Relaxed structures from a DFT study of cleavage through a sheet of P on Ru sites in the (0001) plane of Ru (P63/mmc); 3.95 P per nm² or 1 per 4 primitive cells of the plane, neutral cell, cut between atomic planes 2.13 Å apart

They can include metastable forms, forms that only their symmetry keeps from distorting, and reference structures, such as a clean host or a free molecule. Many lattices were held, and may come from another functional. Learned potentials proposed many of the starting structures, and made any amorphous part.

A slab (1 P and 31 Ru atoms), relaxed in r2SCAN with the first 8 atoms held:
32
Lattice="5.4084 0 0 2.7042 4.6838 0 0 0 27.4" pbc="T T F"
Ru 1.353 0.78 12.641
Ru 4.057 0.78 12.641
Ru 2.705 3.122 12.641
Ru 5.409 3.122 12.641
Ru 2.705 1.561 14.771
Ru 5.409 1.561 14.771
Ru 4.057 3.903 14.771
Ru 6.761 3.903 14.771
Ru 2.703 1.559 6.337
Ru 5.409 1.563 6.337
Ru 4.057 3.903 6.34
Ru 6.764 3.902 6.337
Ru 1.353 0.779 8.376
Ru 4.057 0.78 8.385
Ru 2.706 3.123 8.376
Ru 5.408 3.122 8.376
Ru 2.704 1.56 10.515
Ru 5.41 1.563 10.515
Ru 4.057 3.903 10.517
Ru 6.763 3.902 10.515
Ru 1.37 0.77 16.887
Ru 4.057 0.78 16.884
Ru 2.706 3.143 16.887
Ru 5.391 3.112 16.887
Ru 5.425 1.511 19.004
Ru 2.74 1.599 19.004
Ru 4.057 3.903 19.031
Ru 6.711 3.914 19.004
Ru 1.606 0.778 21.094
P 4.057 0.78 21.051
Ru 5.281 2.904 21.094
Ru 2.58 3.342 21.094

A periodic cell of the crystal with a sheet of the guest (Ru31P), relaxed in r2SCAN:
{"group": "P-6m2", "cell": {"a": 5.408, "c": 16.949}, "sites": [["P", "1c", "1/3", "2/3", 0], ["Ru", "1d", "1/3", "2/3", 0.5], ["Ru", "2g", 0, 0, 0.1257], ["Ru", "2g", 0, 0, 0.3741], ["Ru", "2h", "1/3", "2/3", 0.2492], ["Ru", "3j", 0.3263, 0.1632, 0], ["Ru", "3k", 0.333, 0.1665, 0.5], ["Ru", "6n", 0.0005, 0.5003, 0.3749], ["Ru", "6n", 0.0032, 0.5016, 0.1243], ["Ru", "6n", 0.3327, 0.1663, 0.2497]]}

A periodic cell of the crystal with a sheet of the guest (Ru31P), relaxed in r2SCAN:
{"group": "P-6", "cell": {"a": 5.408, "c": 16.991}, "sites": [["P", "1c", "1/3", "2/3", 0], ["Ru", "1d", "1/3", "2/3", 0.5], ["Ru", "2g", 0, 0, 0.1269], ["Ru", "2g", 0, 0, 0.3744], ["Ru", "2h", "1/3", "2/3", 0.2495], ["Ru", "3j", 0.3267, 0.1235, 0], ["Ru", "3k", 0.3332, 0.1662, 0.5], ["Ru", "6l", 0.0007, 0.5011, 0.3753], ["Ru", "6l", 0.0028, 0.5114, 0.1258], ["Ru", "6l", 0.3329, 0.1632, 0.2502]]}
